Relaxed structures: F-43m BAs(110) on Fd-3m Ge(110)

3 cells of BAs(110) on 2 of Ge(110), with [1-1-2] along [001]; the film is strained by −3.4% and −3.4% in the plane and +1.2% along its normal. The learned potential PET-MAD placed the film on the substrate, for up to three pairs of terminations. DFT then relaxed up to 6 Å on each side of the interface, with the rest of the substrate held and the rest of the film rigid, and the same atoms of each slab alone.

The interface (42 As, 42 B, 44 Ge and 4 H atoms), relaxed in r2SCAN+rVV10:
132
Lattice="0 5.658 0 -8.0016 0 0 0 0 60.48" pbc="T T F"
H -7.991 1.942 7.517
H -3.99 1.942 7.517
H -6 5.136 7.514
H -1.999 5.136 7.514
Ge -7.998 2.852 8.759
Ge -3.997 2.852 8.759
Ge -5.997 4.229 8.759
Ge -1.997 4.229 8.759
Ge -5.998 0.001 10.731
Ge -1.997 0.001 10.731
Ge -7.998 1.418 10.73
Ge -3.997 1.418 10.73
Ge -8 2.829 12.733
Ge -3.999 2.829 12.733
Ge -5.999 4.246 12.733
Ge -1.998 4.246 12.733
Ge -6.001 0 14.733
Ge -2 0 14.733
Ge -4.001 1.415 14.733
Ge 0 1.415 14.733
Ge -4.001 2.829 16.734
Ge 0 2.829 16.734
Ge -6.001 4.244 16.734
Ge -2 4.244 16.734
Ge -6.001 0 18.734
Ge -2 0 18.734
Ge -4.001 1.415 18.734
Ge 0 1.415 18.734
Ge -4.001 2.829 20.735
Ge 0 2.829 20.735
Ge -6.001 4.244 20.735
Ge -2 4.244 20.735
Ge -6.001 0 22.735
Ge -2 0 22.735
Ge -4.001 1.415 22.735
Ge 0 1.415 22.735
Ge -7.975 2.799 24.719
Ge -6.038 4.238 24.685
Ge -4.019 2.86 24.765
Ge -1.966 4.214 24.757
Ge -1.955 0.088 26.677
Ge -4.009 1.289 26.656
Ge -6.014 5.596 26.69
Ge -0.004 1.514 26.788
Ge -5.841 3.842 28.43
Ge -0.12 3.172 28.655
Ge -4.541 1.843 28.957
Ge -1.655 5.038 28.967
B -5.785 0.845 30.447
As -7.888 0.602 30.468
B -0.595 2.446 30.496
B -3.032 4.516 30.515
As -5.07 4.648 30.532
As -2.647 2.526 30.551
As -5.227 1.69 32.239
As -7.88 3.482 32.176
B -5.837 3.603 32.192
B -0.477 5.397 32.237
B -3.218 1.644 32.278
As -2.49 5.417 32.26
As -7.857 0.685 33.941
B -5.859 0.737 33.942
As -2.526 2.585 33.947
B -0.505 2.59 33.923
As -5.201 4.493 33.931
B -3.181 4.486 33.942
As -5.195 1.643 35.644
B -3.181 1.663 35.645
As -7.862 3.529 35.644
B -5.848 3.549 35.645
As -2.528 5.415 35.644
B -0.514 5.435 35.645
As -7.862 0.7 37.355
B -5.848 0.72 37.356
As -2.528 2.586 37.355
B -0.514 2.606 37.356
As -5.195 4.472 37.355
B -3.181 4.492 37.356
As -5.195 1.643 39.066
B -3.181 1.663 39.067
As -7.862 3.529 39.066
B -5.848 3.549 39.067
As -2.528 5.415 39.066
B -0.514 5.435 39.067
As -7.862 0.7 40.777
B -5.848 0.72 40.778
As -2.528 2.586 40.777
B -0.514 2.606 40.778
As -5.195 4.472 40.777
B -3.181 4.492 40.778
As -5.195 1.643 42.488
B -3.181 1.663 42.489
As -7.862 3.529 42.488
B -5.848 3.549 42.489
As -2.528 5.415 42.488
B -0.514 5.435 42.489
As -7.862 0.7 44.199
B -5.848 0.72 44.2
As -2.528 2.586 44.199
B -0.514 2.606 44.2
As -5.195 4.472 44.199
B -3.181 4.492 44.2
As -5.195 1.643 45.91
B -3.181 1.663 45.91
As -7.862 3.529 45.91
B -5.848 3.549 45.91
As -2.528 5.415 45.91
B -0.514 5.435 45.91
As -7.862 0.7 47.621
B -5.848 0.72 47.621
As -2.528 2.586 47.621
B -0.514 2.606 47.621
As -5.195 4.472 47.621
B -3.181 4.492 47.621
As -5.197 1.639 49.338
B -3.18 1.661 49.31
As -7.864 3.525 49.338
B -5.848 3.547 49.31
As -2.529 5.411 49.338
B -0.513 5.433 49.31
As -7.863 0.701 51.034
As -2.529 2.587 51.034
As -5.196 4.473 51.034
B -5.851 0.716 51.071
B -0.517 2.602 51.071
B -3.184 4.488 51.071
B -3.358 1.418 52.401
B -6.025 3.304 52.401
B -0.69 5.19 52.401
As -5.269 1.543 52.972
As -7.937 3.429 52.972
As -2.602 5.315 52.972

The strained slab of F-43m BAs(110) alone (42 As and 42 B atoms), relaxed in r2SCAN+rVV10:
84
Lattice="0 5.658 0 -8.0016 0 0 0 0 35.84" pbc="T T F"
As -7.941 0.582 6.567
As -2.606 2.468 6.567
As -5.274 4.354 6.567
B -6.028 0.458 7.141
B -0.694 2.344 7.142
B -3.361 4.23 7.141
As -5.193 1.639 8.513
B -3.18 1.656 8.487
As -7.86 3.525 8.513
B -5.848 3.542 8.487
As -2.526 5.411 8.513
B -0.513 5.428 8.486
As -7.863 0.693 10.207
B -5.849 0.713 10.239
As -2.529 2.579 10.207
B -0.515 2.599 10.239
As -5.196 4.465 10.207
B -3.182 4.485 10.239
As -5.193 1.642 11.931
B -3.179 1.663 11.932
As -7.86 3.528 11.931
B -5.846 3.549 11.932
As -2.526 5.414 11.931
B -0.512 5.435 11.932
As -7.86 0.699 13.642
B -5.846 0.72 13.643
As -2.526 2.585 13.642
B -0.512 2.606 13.643
As -5.193 4.471 13.642
B -3.179 4.492 13.643
As -5.193 1.642 15.353
B -3.179 1.663 15.354
As -7.86 3.528 15.353
B -5.846 3.549 15.354
As -2.526 5.414 15.353
B -0.512 5.435 15.354
As -7.86 0.699 17.064
B -5.846 0.72 17.064
As -2.526 2.585 17.064
B -0.512 2.606 17.064
As -5.193 4.471 17.064
B -3.179 4.492 17.064
As -5.193 1.642 18.775
B -3.179 1.663 18.775
As -7.86 3.528 18.775
B -5.846 3.549 18.775
As -2.526 5.414 18.775
B -0.512 5.435 18.775
As -7.86 0.699 20.486
B -5.846 0.72 20.486
As -2.526 2.585 20.486
B -0.512 2.606 20.486
As -5.193 4.471 20.486
B -3.179 4.492 20.486
As -5.193 1.642 22.197
B -3.179 1.663 22.197
As -7.86 3.528 22.197
B -5.846 3.549 22.197
As -2.526 5.414 22.197
B -0.512 5.435 22.197
As -7.86 0.699 23.908
B -5.846 0.72 23.908
As -2.526 2.585 23.908
B -0.512 2.606 23.908
As -5.193 4.471 23.908
B -3.179 4.492 23.908
As -5.194 1.639 25.625
B -3.178 1.66 25.597
As -7.862 3.525 25.625
B -5.846 3.546 25.597
As -2.527 5.411 25.625
B -0.511 5.432 25.597
As -7.861 0.7 27.321
As -2.526 2.586 27.321
As -5.194 4.472 27.321
B -5.849 0.715 27.358
B -0.514 2.601 27.358
B -3.182 4.487 27.358
B -3.356 1.417 28.688
B -6.023 3.303 28.688
B -0.688 5.189 28.688
As -5.267 1.542 29.259
As -7.935 3.428 29.259
As -2.6 5.314 29.259
